Relaxed structures from a DFT study of the C vacancy at the C core of the basal 90° Shockley partial in SiC (P63mc)

They can include metastable forms and reference structures, such as a clean host or a free molecule. Learned potentials proposed many of the starting structures, and made any amorphous part.

The defect in the dipole's cell (C447Si448, charge +1, net moment 1 μB), relaxed in r2SCAN:
895
Lattice="19.5527 -20.1928 -1.5565 17.7566 20.1928 1.5522 0 0 12.3107" pbc="T T T"
Si 8.981 -2.373 -0.166
C 17.576 -17.965 -0.025
Si 19.371 -17.34 -0.025
C 19.453 -15.448 -0.023
Si 15.94 -14.793 -0.018
Si 21.243 -14.822 -0.026
C 15.969 -12.905 -0.015
C 21.283 -12.92 -0.022
Si 14.206 -12.273 -0.012
Si 19.512 -12.287 -0.018
Si 24.853 -12.314 -0.026
C 14.205 -10.402 -0.008
C 19.521 -10.395 -0.013
C 24.866 -10.401 -0.018
Si 12.43 -9.789 -0.006
Si 17.743 -9.765 -0.009
Si 23.085 -9.758 -0.015
Si 28.433 -9.768 -0.018
C 12.414 -7.917 -0.006
C 17.722 -7.873 -0.003
C 23.077 -7.846 -0.009
C 28.443 -7.836 -0.011
Si 8.882 -7.331 -0.015
Si 14.173 -7.282 0
Si 19.491 -7.241 -0.005
Si 24.859 -7.203 -0.009
Si 30.236 -7.213 -0.019
C 8.887 -5.47 -0.03
C 14.13 -5.405 0.008
C 19.438 -5.35 0
C 24.831 -5.288 -0.003
C 30.263 -5.292 -0.024
Si 10.649 -4.882 0
Si 5.425 -4.786 -0.018
Si 15.873 -4.747 0.007
Si 21.201 -4.708 -0.004
Si 32.085 -4.695 -0.016
Si 26.62 -4.626 0.028
C 10.652 -3.055 0.012
C 5.516 -2.901 -0.018
C 15.765 -2.855 0.018
C 21.086 -2.811 -0.004
C 32.164 -2.786 -0.023
Si 13.973 -2.254 0.028
Si 3.8 -2.227 -0.01
Si 19.263 -2.198 0.005
Si 24.647 -2.124 0.014
Si 30.378 -2.117 -0.033
C 4.004 -0.333 0.004
C 19.052 -0.312 0.009
C 36.007 -0.303 -0.018
Si 17.231 0.311 0.028
C 26.567 -2.687 0.086
C 13.725 -0.369 0.063
Si 11.892 0.215 0.123
Si 27.182 0.545 0.353
Si 9.067 0.138 1.163
Si 25.066 0.538 1.421
C 8.9 2.044 1.437
C 20.23 -17.978 1.515
C 22.118 -15.464 1.513
C 16.804 -15.432 1.519
Si 23.919 -14.851 1.508
Si 18.584 -14.806 1.516
C 13.325 -12.882 1.528
C 18.622 -12.912 1.52
C 23.953 -12.939 1.514
Si 16.857 -12.28 1.523
Si 22.178 -12.295 1.517
C 11.549 -10.409 1.532
C 16.86 -10.398 1.528
C 22.191 -10.394 1.523
C 27.54 -10.414 1.52
Si 9.773 -9.8 1.53
Si 15.085 -9.776 1.532
Si 20.409 -9.762 1.527
Si 25.761 -9.759 1.522
C 9.766 -7.935 1.523
C 15.065 -7.894 1.536
C 20.393 -7.862 1.533
C 25.763 -7.835 1.528
Si 11.533 -7.324 1.539
Si 16.825 -7.256 1.537
Si 22.168 -7.228 1.531
Si 27.55 -7.195 1.532
C 11.511 -5.465 1.549
C 6.289 -5.416 1.518
C 16.773 -5.371 1.543
C 22.12 -5.331 1.535
C 27.558 -5.271 1.544
Si 8.062 -4.807 1.508
Si 13.241 -4.787 1.548
Si 18.526 -4.726 1.54
Si 23.893 -4.68 1.535
Si 29.386 -4.663 1.529
C 2.902 -2.86 1.525
C 8.151 -2.897 1.468
C 18.409 -2.832 1.544
C 23.778 -2.782 1.537
C 29.454 -2.761 1.529
Si 6.436 -2.249 1.492
Si 21.938 -2.177 1.538
Si 33.119 -2.178 1.52
C 6.787 -0.395 1.478
C 1.349 -0.313 1.532
C 21.695 -0.293 1.536
C 33.354 -0.283 1.497
Si 3.16 0.308 1.531
Si 19.889 0.33 1.549
Si 35.164 0.338 1.515
Si 29.929 0.401 1.513
C 3.35 2.2 1.525
C 19.724 2.221 1.549
Si 10.715 2.712 1.532
Si 5.175 2.805 1.513
Si 21.464 2.87 1.545
Si 31.86 2.898 1.537
C 10.667 4.629 1.535
C 5.244 4.702 1.52
C 16.062 4.709 1.548
C 21.395 4.752 1.549
C 31.92 4.78 1.538
Si 7.055 5.298 1.508
Si 12.454 5.296 1.544
Si 17.832 5.355 1.547
Si 28.425 5.463 1.547
C 7.077 7.222 1.525
C 12.437 7.213 1.543
C 17.796 7.251 1.546
C 28.425 7.324 1.545
Si 10.651 7.845 1.538
Si 16.01 7.867 1.545
Si 21.341 7.894 1.547
C 10.658 9.766 1.54
C 16.008 9.763 1.544
C 21.332 9.772 1.545
C 26.644 9.781 1.546
Si 14.23 10.398 1.543
Si 19.561 10.402 1.544
Si 24.869 10.394 1.545
C 14.254 12.307 1.544
C 19.579 12.293 1.542
C 24.87 12.263 1.54
Si 16.044 12.929 1.543
Si 21.356 12.911 1.54
C 16.101 14.825 1.543
C 21.404 14.794 1.539
Si 17.899 15.452 1.542
C 18.01 17.35 1.542
Si 16.26 17.994 1.541
C 13.154 -2.897 1.564
Si 11.372 -2.322 1.561
Si 16.602 -2.217 1.556
Si 27.659 -2.105 1.599
C 10.971 -0.454 1.634
C 16.374 -0.332 1.573
Si 14.539 0.279 1.603
C 14.373 2.172 1.563
C 30.082 2.289 1.553
C 24.914 2.384 1.554
Si 16.144 2.818 1.556
Si 26.662 2.998 1.599
C 26.664 4.848 1.573
Si 23.143 5.41 1.553
C 23.119 7.287 1.55
Si 26.65 7.922 1.551
C 28.154 -0.243 1.715
C 8.894 -5.47 3.048
C 5.541 -2.893 3.04
Si 24.682 -2.126 3.046
C 4.045 -0.337 3.046
C 30.8 -0.251 3.012
C 24.409 -0.24 3.006
Si 5.889 0.259 3.018
Si 32.561 0.366 3.047
C 6.075 2.148 3.034
Si 7.931 2.699 2.982
C 7.955 4.626 3.03
C 17.572 -17.964 3.053
Si 19.367 -17.339 3.051
C 19.45 -15.447 3.054
Si 15.949 -14.78 3.06
Si 21.24 -14.821 3.051
C 15.976 -12.898 3.063
C 21.281 -12.919 3.055
Si 14.209 -12.276 3.068
Si 19.511 -12.287 3.06
Si 24.856 -12.315 3.051
C 14.207 -10.405 3.071
C 19.52 -10.395 3.066
C 24.868 -10.402 3.059
Si 12.433 -9.794 3.071
Si 17.742 -9.766 3.069
Si 23.086 -9.758 3.063
Si 28.434 -9.767 3.062
C 12.421 -7.928 3.071
C 17.721 -7.874 3.074
C 23.078 -7.846 3.068
C 28.443 -7.835 3.071
Si 8.888 -7.331 3.058
Si 14.175 -7.284 3.074
Si 19.49 -7.242 3.073
Si 24.86 -7.204 3.067
Si 30.237 -7.212 3.073
C 14.135 -5.408 3.08
C 19.436 -5.352 3.078
C 24.833 -5.291 3.07
C 30.264 -5.292 3.08
Si 5.434 -4.781 3.054
Si 10.636 -4.841 3.084
Si 15.874 -4.747 3.083
Si 21.199 -4.709 3.075
Si 32.09 -4.701 3.069
Si 26.622 -4.628 3.073
C 10.622 -2.963 3.121
C 15.765 -2.854 3.092
C 21.081 -2.815 3.076
C 32.181 -2.802 3.072
C 26.573 -2.69 3.074
Si 8.914 -2.261 3.079
Si 13.969 -2.252 3.106
Si 3.818 -2.229 3.052
Si 19.26 -2.2 3.083
Si 30.409 -2.122 3.066
C 19.044 -0.315 3.082
C 36.003 -0.301 3.062
Si 0.512 0.324 3.073
Si 17.236 0.31 3.097
Si 22.546 0.363 3.056
C 11.648 2.096 3.095
C 17.066 2.203 3.091
C 22.354 2.249 3.086
C 32.706 2.256 3.07
C 27.525 2.375 3.145
Si 2.488 2.833 3.069
Si 13.44 2.768 3.098
Si 18.82 2.844 3.086
Si 24.067 2.935 3.104
Si 34.486 2.873 3.066
Si 29.277 3.002 3.087
C 13.368 4.669 3.086
C 18.738 4.731 3.085
C 24.03 4.803 3.102
C 29.298 4.85 3.081
Si 9.754 5.265 3.069
Si 15.149 5.329 3.087
Si 20.496 5.378 3.086
Si 31.07 5.439 3.078
Si 25.78 5.451 3.107
C 9.757 7.198 3.076
C 15.118 7.234 3.084
C 20.463 7.266 3.085
C 25.769 7.314 3.093
Si 7.978 7.855 3.068
Si 13.329 7.852 3.082
Si 18.682 7.881 3.084
Si 23.993 7.911 3.088
Si 29.31 7.923 3.084
C 13.332 9.761 3.082
C 18.675 9.769 3.082
C 23.986 9.777 3.083
Si 11.554 10.412 3.08
Si 16.9 10.4 3.082
Si 22.217 10.404 3.082
C 11.57 12.339 3.082
C 16.924 12.299 3.081
C 22.231 12.289 3.079
Si 13.369 12.947 3.081
Si 18.707 12.923 3.08
Si 24.006 12.896 3.077
C 18.763 14.814 3.079
C 13.415 14.85 3.081
Si 20.551 15.439 3.077
Si 15.227 15.466 3.081
C 15.33 17.366 3.079
Si 18.922 17.984 3.08
C 13.653 -0.375 3.153
Si 11.74 0.193 3.211
Si 27.863 0.569 3.428
Si 8.477 0.047 4.341
Si 29.982 0.541 4.483
C 8.822 2.005 4.48
C 20.23 -17.977 4.585
Si 22.039 -17.359 4.582
C 22.117 -15.464 4.585
C 16.802 -15.434 4.597
Si 23.918 -14.85 4.579
Si 18.583 -14.808 4.595
C 13.322 -12.889 4.607
C 18.622 -12.912 4.599
C 23.952 -12.939 4.587
Si 16.857 -12.28 4.603
Si 22.178 -12.295 4.593
C 11.551 -10.41 4.61
C 16.86 -10.398 4.608
C 22.191 -10.394 4.601
C 27.54 -10.414 4.596
Si 9.775 -9.806 4.605
Si 15.085 -9.775 4.61
Si 20.41 -9.761 4.604
Si 25.762 -9.758 4.599
C 9.77 -7.944 4.596
C 15.064 -7.892 4.615
C 20.394 -7.86 4.61
C 25.762 -7.833 4.606
Si 11.535 -7.329 4.606
Si 16.825 -7.256 4.614
Si 22.171 -7.225 4.608
Si 27.546 -7.186 4.61
C 11.521 -5.47 4.611
C 6.269 -5.445 4.594
C 16.773 -5.371 4.62
C 22.127 -5.325 4.612
C 27.536 -5.247 4.623
Si 8.039 -4.865 4.584
Si 13.258 -4.804 4.627
Si 18.526 -4.727 4.618
Si 23.904 -4.673 4.608
Si 29.341 -4.614 4.606
C 8.083 -3.008 4.567
C 2.912 -2.855 4.596
C 13.203 -2.925 4.648
C 18.41 -2.833 4.622
C 23.811 -2.766 4.602
C 29.337 -2.635 4.602
Si 6.4 -2.296 4.595
Si 16.607 -2.219 4.63
Si 21.949 -2.175 4.609
Si 33.13 -2.178 4.601
C 6.662 -0.411 4.593
C 1.385 -0.314 4.608
C 16.392 -0.333 4.633
C 21.697 -0.293 4.589
C 33.356 -0.284 4.597
Si 3.223 0.3 4.613
Si 19.886 0.33 4.612
Si 35.162 0.339 4.602
Si 25.114 0.394 4.598
C 3.373 2.19 4.605
C 14.39 2.174 4.633
C 19.718 2.221 4.624
C 24.957 2.287 4.633
C 30.135 2.387 4.618
Si 10.687 2.666 4.606
Si 5.206 2.779 4.597
Si 16.154 2.821 4.629
Si 21.458 2.869 4.622
Si 31.892 2.939 4.612
C 10.653 4.604 4.614
C 5.255 4.684 4.6
C 16.068 4.711 4.625
C 21.392 4.753 4.624
C 26.661 4.835 4.648
C 31.938 4.808 4.614
Si 7.064 5.284 4.583
Si 12.449 5.286 4.622
Si 17.836 5.357 4.624
Si 23.138 5.421 4.629
Si 28.425 5.452 4.63
C 7.08 7.214 4.601
C 12.434 7.208 4.62
C 17.798 7.252 4.622
C 23.115 7.294 4.626
C 28.425 7.317 4.625
Si 10.651 7.846 4.614
Si 16.012 7.869 4.621
Si 21.339 7.897 4.623
Si 26.651 7.92 4.629
C 10.658 9.767 4.617
C 16.008 9.765 4.62
C 21.331 9.775 4.62
C 26.645 9.779 4.622
Si 14.231 10.401 4.619
Si 19.561 10.403 4.62
Si 24.87 10.395 4.62
C 14.254 12.31 4.619
C 19.581 12.295 4.618
C 24.873 12.266 4.615
Si 16.045 12.93 4.619
Si 21.358 12.914 4.617
C 16.101 14.826 4.618
C 21.409 14.798 4.613
Si 17.9 15.454 4.617
C 18.011 17.352 4.618
Si 16.26 17.994 4.618
Si 11.442 -2.381 4.684
Si 27.385 -2.075 4.667
Si 14.572 0.281 4.652
Si 26.665 2.979 4.672
C 26.894 -0.235 4.781
C 11.028 -0.557 4.91
C 9.516 -0.584 5.67
C 17.576 -17.965 6.127
Si 19.37 -17.341 6.125
C 19.452 -15.448 6.13
Si 15.94 -14.794 6.137
Si 21.242 -14.822 6.126
C 15.97 -12.905 6.141
C 21.282 -12.92 6.132
Si 14.207 -12.274 6.144
Si 19.512 -12.287 6.137
Si 24.854 -12.313 6.126
C 14.206 -10.403 6.148
C 19.521 -10.395 6.143
C 24.867 -10.4 6.136
Si 12.432 -9.792 6.15
Si 17.743 -9.765 6.146
Si 23.085 -9.758 6.14
Si 28.434 -9.767 6.137
C 23.077 -7.845 6.146
C 28.443 -7.835 6.144
Si 8.888 -7.356 6.134
Si 24.859 -7.203 6.146
Si 30.237 -7.212 6.136
C 8.9 -5.51 6.118
C 30.263 -5.292 6.131
Si 5.419 -4.806 6.132
Si 32.085 -4.695 6.139
C 5.504 -2.92 6.123
C 21.086 -2.811 6.15
C 32.164 -2.786 6.132
Si 8.993 -2.41 6.055
Si 3.804 -2.234 6.143
Si 30.377 -2.117 6.122
C 24.249 -0.26 6.109
C 36.014 -0.303 6.131
C 30.642 -0.221 6.076
Si 0.512 0.324 6.137
Si 22.489 0.356 6.138
Si 32.503 0.373 6.118
C 6.107 2.13 6.148
C 32.696 2.256 6.148
Si 7.965 2.682 6.078
Si 34.482 2.87 6.146
C 7.964 4.619 6.114
Si 9.759 5.271 6.145
Si 7.979 7.856 6.143
C 12.416 -7.922 6.152
C 17.722 -7.873 6.152
Si 14.175 -7.286 6.157
Si 19.49 -7.241 6.15
C 14.137 -5.41 6.167
C 19.438 -5.35 6.155
C 24.831 -5.288 6.153
Si 10.657 -4.902 6.166
Si 15.879 -4.75 6.164
Si 21.201 -4.708 6.151
Si 26.62 -4.626 6.184
C 10.672 -3.077 6.194
C 15.783 -2.859 6.176
C 26.567 -2.686 6.241
Si 14.001 -2.257 6.188
Si 19.263 -2.199 6.159
Si 24.646 -2.124 6.169
C 13.792 -0.37 6.209
C 4.084 -0.344 6.178
C 19.051 -0.313 6.161
Si 5.97 0.236 6.207
Si 17.231 0.31 6.177
C 11.692 2.114 6.158
C 17.063 2.202 6.172
C 22.345 2.248 6.158
C 27.513 2.356 6.223
Si 13.464 2.79 6.166
Si 18.819 2.842 6.166
Si 24.063 2.938 6.156
Si 29.268 2.954 6.173
C 13.381 4.684 6.162
C 18.738 4.729 6.164
C 24.027 4.804 6.161
C 29.292 4.821 6.167
Si 15.157 5.336 6.162
Si 20.497 5.376 6.164
Si 25.78 5.448 6.18
Si 31.064 5.428 6.157
C 9.758 7.202 6.152
C 15.123 7.238 6.16
C 20.463 7.265 6.162
C 25.769 7.313 6.169
Si 13.333 7.855 6.157
Si 18.682 7.881 6.161
Si 23.993 7.909 6.165
Si 29.311 7.922 6.162
C 13.334 9.762 6.157
C 18.675 9.768 6.159
C 23.986 9.775 6.159
Si 11.556 10.409 6.157
Si 16.9 10.4 6.159
Si 22.214 10.398 6.159
C 11.576 12.329 6.16
C 16.924 12.3 6.158
C 22.224 12.279 6.156
Si 13.372 12.944 6.16
Si 18.707 12.923 6.157
Si 23.997 12.879 6.154
C 13.421 14.846 6.162
C 18.764 14.815 6.155
Si 20.553 15.44 6.152
Si 15.23 15.464 6.158
C 15.337 17.364 6.158
Si 18.929 17.983 6.153
Si 12.003 0.224 6.271
Si 27.181 0.545 6.51
Si 9.432 0.199 7.418
Si 8.034 -4.888 7.637
C 8.074 -3.046 7.564
C 33.354 -0.283 7.649
Si 25.066 0.538 7.575
C 8.973 2.087 7.577
C 20.226 -17.979 7.665
Si 22.035 -17.358 7.66
C 22.116 -15.463 7.663
C 16.805 -15.433 7.674
Si 18.585 -14.807 7.67
Si 23.917 -14.847 7.655
C 13.325 -12.884 7.683
C 18.623 -12.912 7.675
C 23.952 -12.937 7.665
Si 16.857 -12.281 7.679
Si 22.178 -12.295 7.671
C 11.55 -10.412 7.689
C 16.861 -10.399 7.684
C 22.191 -10.394 7.678
C 27.54 -10.414 7.674
Si 9.774 -9.806 7.687
Si 15.086 -9.777 7.688
Si 20.409 -9.762 7.682
Si 25.761 -9.759 7.676
C 9.768 -7.944 7.681
C 15.066 -7.895 7.693
C 20.392 -7.861 7.688
C 25.763 -7.834 7.683
Si 11.535 -7.331 7.698
Si 16.826 -7.257 7.693
Si 22.168 -7.227 7.686
Si 27.55 -7.195 7.687
C 6.259 -5.456 7.673
C 11.518 -5.473 7.712
C 16.776 -5.372 7.701
C 22.12 -5.331 7.69
C 27.558 -5.271 7.699
Si 13.249 -4.791 7.706
Si 18.529 -4.727 7.697
Si 23.892 -4.68 7.69
Si 29.386 -4.663 7.685
C 2.895 -2.867 7.675
C 13.179 -2.901 7.725
C 18.416 -2.833 7.702
C 23.778 -2.782 7.692
C 29.454 -2.761 7.684
Si 6.38 -2.36 7.673
Si 11.41 -2.315 7.721
Si 16.614 -2.218 7.715
Si 21.937 -2.177 7.693
Si 33.12 -2.178 7.674
C 1.349 -0.315 7.675
C 16.393 -0.332 7.731
C 21.693 -0.293 7.691
Si 3.161 0.304 7.676
Si 19.886 0.329 7.704
Si 35.164 0.338 7.664
Si 29.929 0.401 7.669
C 3.353 2.195 7.674
C 14.38 2.176 7.721
C 19.721 2.221 7.705
C 30.082 2.289 7.708
C 24.913 2.384 7.709
Si 5.183 2.794 7.664
Si 10.754 2.754 7.682
Si 16.15 2.821 7.712
Si 21.463 2.869 7.701
Si 31.86 2.898 7.692
C 5.247 4.695 7.669
C 10.687 4.656 7.69
C 16.066 4.712 7.704
C 21.394 4.752 7.704
C 26.664 4.848 7.728
C 31.92 4.78 7.694
Si 7.057 5.296 7.651
Si 12.468 5.312 7.7
Si 17.835 5.356 7.702
Si 23.143 5.409 7.708
Si 28.425 5.462 7.702
C 7.078 7.222 7.675
C 12.443 7.223 7.698
C 17.798 7.252 7.7
C 23.119 7.286 7.704
C 28.426 7.323 7.7
Si 10.654 7.848 7.692
Si 16.012 7.869 7.7
Si 21.341 7.892 7.701
Si 26.651 7.92 7.706
C 10.658 9.768 7.695
C 16.008 9.765 7.698
C 21.331 9.769 7.698
C 26.645 9.779 7.7
Si 14.23 10.399 7.698
Si 19.56 10.4 7.698
Si 24.868 10.388 7.698
C 14.254 12.308 7.699
C 19.577 12.291 7.696
C 24.869 12.255 7.693
Si 16.045 12.929 7.697
Si 21.352 12.905 7.695
C 16.102 14.825 7.697
C 21.398 14.787 7.691
Si 17.9 15.452 7.694
C 18.013 17.349 7.691
Si 16.263 17.993 7.693
Si 27.659 -2.104 7.754
C 11.18 -0.425 7.8
Si 14.572 0.284 7.763
Si 26.662 2.998 7.754
C 6.758 -0.524 7.863
C 28.155 -0.243 7.871
C 8.27 -0.536 8.631
Si 8.808 -2.36 9.096
Si 7.936 2.721 9.119
C 17.573 -17.965 9.208
Si 19.367 -17.34 9.206
C 19.451 -15.448 9.209
Si 15.95 -14.781 9.215
Si 21.241 -14.821 9.204
C 15.976 -12.898 9.219
C 21.282 -12.919 9.21
Si 14.209 -12.276 9.224
Si 19.511 -12.287 9.215
Si 24.854 -12.314 9.205
C 14.208 -10.406 9.227
C 19.521 -10.396 9.221
C 24.867 -10.401 9.214
Si 12.434 -9.796 9.228
Si 17.743 -9.767 9.225
Si 23.085 -9.758 9.218
Si 28.433 -9.767 9.217
C 12.421 -7.93 9.231
C 17.722 -7.874 9.231
C 23.077 -7.846 9.224
C 28.443 -7.835 9.227
Si 8.885 -7.339 9.216
Si 14.176 -7.285 9.232
Si 19.49 -7.242 9.229
Si 24.859 -7.204 9.223
Si 30.237 -7.213 9.228
C 8.882 -5.482 9.2
C 14.138 -5.409 9.239
C 19.437 -5.352 9.235
C 24.833 -5.291 9.225
C 30.264 -5.292 9.236
Si 5.412 -4.814 9.219
Si 10.622 -4.835 9.227
Si 15.877 -4.747 9.241
Si 21.2 -4.709 9.231
Si 32.091 -4.702 9.224
Si 26.622 -4.628 9.229
C 5.496 -2.937 9.215
C 10.575 -2.942 9.241
C 21.082 -2.815 9.233
C 32.182 -2.802 9.227
C 26.573 -2.69 9.229
Si 3.786 -2.244 9.214
Si 19.262 -2.2 9.242
Si 24.682 -2.126 9.202
Si 30.41 -2.122 9.221
C 3.962 -0.346 9.221
C 19.045 -0.315 9.242
C 30.802 -0.251 9.167
C 35.997 -0.302 9.212
C 24.408 -0.24 9.161
Si 5.755 0.245 9.238
Si 0.501 0.323 9.218
Si 22.545 0.363 9.211
Si 32.563 0.366 9.202
C 6.061 2.136 9.187
C 22.353 2.249 9.241
C 32.707 2.255 9.225
Si 18.82 2.844 9.243
Si 34.487 2.872 9.22
Si 29.278 3.002 9.243
C 7.951 4.641 9.175
C 13.375 4.679 9.243
C 18.738 4.731 9.242
C 29.298 4.85 9.236
Si 9.756 5.274 9.221
Si 15.154 5.334 9.243
Si 20.497 5.377 9.242
Si 31.07 5.438 9.234
C 9.757 7.203 9.23
C 15.121 7.237 9.24
C 20.463 7.265 9.24
C 25.77 7.314 9.249
Si 7.977 7.856 9.22
Si 13.332 7.856 9.239
Si 18.682 7.88 9.239
Si 23.993 7.909 9.244
Si 29.311 7.92 9.24
C 13.333 9.764 9.238
C 18.674 9.767 9.237
C 23.985 9.774 9.238
Si 11.554 10.413 9.235
Si 16.9 10.399 9.237
Si 22.212 10.395 9.237
C 11.57 12.34 9.238
C 16.922 12.298 9.236
C 22.219 12.273 9.234
Si 13.37 12.947 9.236
Si 18.704 12.92 9.235
Si 23.992 12.87 9.232
C 13.415 14.85 9.236
C 18.759 14.81 9.233
Si 20.545 15.431 9.23
Si 15.228 15.465 9.235
C 15.331 17.366 9.231
Si 18.918 17.981 9.23
C 15.774 -2.854 9.251
Si 13.984 -2.248 9.266
C 13.703 -0.367 9.323
Si 17.238 0.311 9.261
C 11.659 2.119 9.26
C 17.066 2.204 9.251
C 27.525 2.375 9.3
Si 13.448 2.781 9.26
Si 24.067 2.935 9.259
C 24.029 4.803 9.257
Si 25.78 5.45 9.263
Si 11.828 0.221 9.382
Si 27.864 0.569 9.584
Si 8.3 0.212 10.424
Si 29.983 0.541 10.638
C 20.227 -17.977 10.744
Si 22.034 -17.356 10.74
C 22.116 -15.462 10.741
Si 23.917 -14.846 10.735
C 23.952 -12.937 10.743
Si 22.178 -12.295 10.749
Si 8.02 -4.861 10.731
C 8.049 -3.003 10.683
Si 6.369 -2.286 10.748
C 21.699 -0.293 10.746
C 8.776 2.077 10.656
Si 5.183 2.798 10.741
C 5.247 4.697 10.747
Si 7.058 5.291 10.735
C 16.803 -15.435 10.753
Si 18.585 -14.809 10.751
C 13.321 -12.889 10.762
C 18.623 -12.913 10.754
Si 16.857 -12.28 10.759
C 11.549 -10.408 10.766
C 16.86 -10.398 10.764
C 22.191 -10.394 10.756
C 27.539 -10.415 10.752
Si 9.773 -9.8 10.765
Si 15.086 -9.774 10.766
Si 20.41 -9.761 10.76
Si 25.761 -9.759 10.755
C 9.765 -7.935 10.759
C 15.065 -7.892 10.771
C 20.394 -7.86 10.766
C 25.762 -7.833 10.761
Si 11.531 -7.322 10.76
Si 16.825 -7.256 10.771
Si 22.171 -7.225 10.764
Si 27.545 -7.186 10.766
C 6.259 -5.454 10.756
C 11.511 -5.46 10.758
C 16.773 -5.371 10.778
C 22.127 -5.325 10.768
C 27.536 -5.248 10.778
Si 13.249 -4.798 10.777
Si 18.526 -4.726 10.775
Si 23.904 -4.673 10.764
Si 29.341 -4.614 10.761
C 2.898 -2.861 10.76
C 13.179 -2.917 10.789
C 18.41 -2.833 10.78
C 23.812 -2.766 10.758
C 29.338 -2.634 10.757
Si 11.411 -2.362 10.805
Si 16.606 -2.217 10.791
Si 21.95 -2.175 10.765
Si 33.131 -2.178 10.756
Si 27.386 -2.075 10.822
C 6.552 -0.392 10.775
C 1.342 -0.315 10.764
C 16.391 -0.332 10.803
C 33.357 -0.284 10.753
Si 3.152 0.304 10.771
Si 14.57 0.284 10.832
Si 19.888 0.33 10.771
Si 35.162 0.338 10.758
Si 25.114 0.394 10.752
C 3.353 2.195 10.754
C 14.387 2.177 10.798
C 19.719 2.221 10.781
C 24.957 2.287 10.788
C 30.136 2.387 10.773
Si 10.667 2.677 10.765
Si 16.152 2.822 10.79
Si 21.458 2.869 10.778
Si 31.893 2.938 10.767
Si 26.665 2.979 10.827
C 10.648 4.613 10.769
C 16.067 4.712 10.782
C 21.392 4.753 10.78
C 26.661 4.835 10.804
C 31.938 4.807 10.77
Si 12.446 5.289 10.777
Si 17.835 5.357 10.781
Si 23.138 5.421 10.785
Si 28.425 5.451 10.786
C 7.079 7.218 10.756
C 12.433 7.21 10.775
C 17.798 7.252 10.779
C 23.115 7.294 10.783
C 28.425 7.317 10.781
Si 10.65 7.847 10.771
Si 16.012 7.868 10.778
Si 21.338 7.895 10.78
Si 26.651 7.92 10.786
C 10.657 9.767 10.773
C 16.008 9.764 10.777
C 21.329 9.77 10.777
C 26.645 9.778 10.78
Si 14.23 10.4 10.776
Si 19.558 10.399 10.776
Si 24.869 10.39 10.777
C 14.254 12.309 10.776
C 19.574 12.289 10.774
C 24.869 12.259 10.772
Si 16.044 12.929 10.775
Si 21.349 12.902 10.773
C 16.1 14.825 10.774
C 21.392 14.783 10.77
Si 17.898 15.452 10.773
C 18.008 17.351 10.771
Si 16.257 17.993 10.772
C 26.894 -0.235 10.936
C 10.99 -0.533 11.008
C 9.437 -0.563 11.632
C 30.643 -0.221 12.232
Si 7.911 2.711 12.234
C 24.252 -0.26 12.264
Si 0.5 0.324 12.302
Si 5.843 0.272 12.323
Si 22.491 0.357 12.294
Si 32.504 0.373 12.274
C 11.66 2.108 12.318
C 6.057 2.161 12.286
C 17.064 2.203 12.33
C 22.346 2.249 12.313
C 32.697 2.256 12.304
Si 13.444 2.782 12.325
Si 18.82 2.842 12.323
Si 24.063 2.939 12.311
Si 34.483 2.869 12.302
Si 29.269 2.954 12.328
C 7.95 4.633 12.279
C 13.371 4.677 12.318
C 18.738 4.729 12.32
C 24.028 4.804 12.317
C 29.292 4.821 12.322
Si 9.751 5.269 12.303
Si 15.151 5.332 12.318
Si 20.497 5.376 12.32
Si 25.78 5.448 12.336
Si 31.064 5.428 12.312
C 9.756 7.2 12.308
C 15.12 7.235 12.316
C 20.463 7.265 12.319
C 25.769 7.313 12.326
Si 7.977 7.856 12.3
Si 13.33 7.851 12.314
Si 18.681 7.88 12.318
Si 23.993 7.91 12.322
Si 29.31 7.924 12.318
C 13.333 9.76 12.314
C 18.674 9.767 12.316
C 23.985 9.776 12.317
Si 11.556 10.408 12.313
Si 16.9 10.399 12.316
Si 22.212 10.397 12.315
C 11.576 12.328 12.316
C 16.922 12.299 12.315
C 22.22 12.276 12.312
Si 13.372 12.944 12.316
Si 18.705 12.921 12.314
Si 23.993 12.874 12.311
C 13.42 14.846 12.317
C 18.76 14.812 12.313
Si 20.547 15.435 12.311
Si 15.23 15.464 12.314
C 15.337 17.364 12.314
Si 18.917 17.982 12.313
C 27.514 2.356 12.378
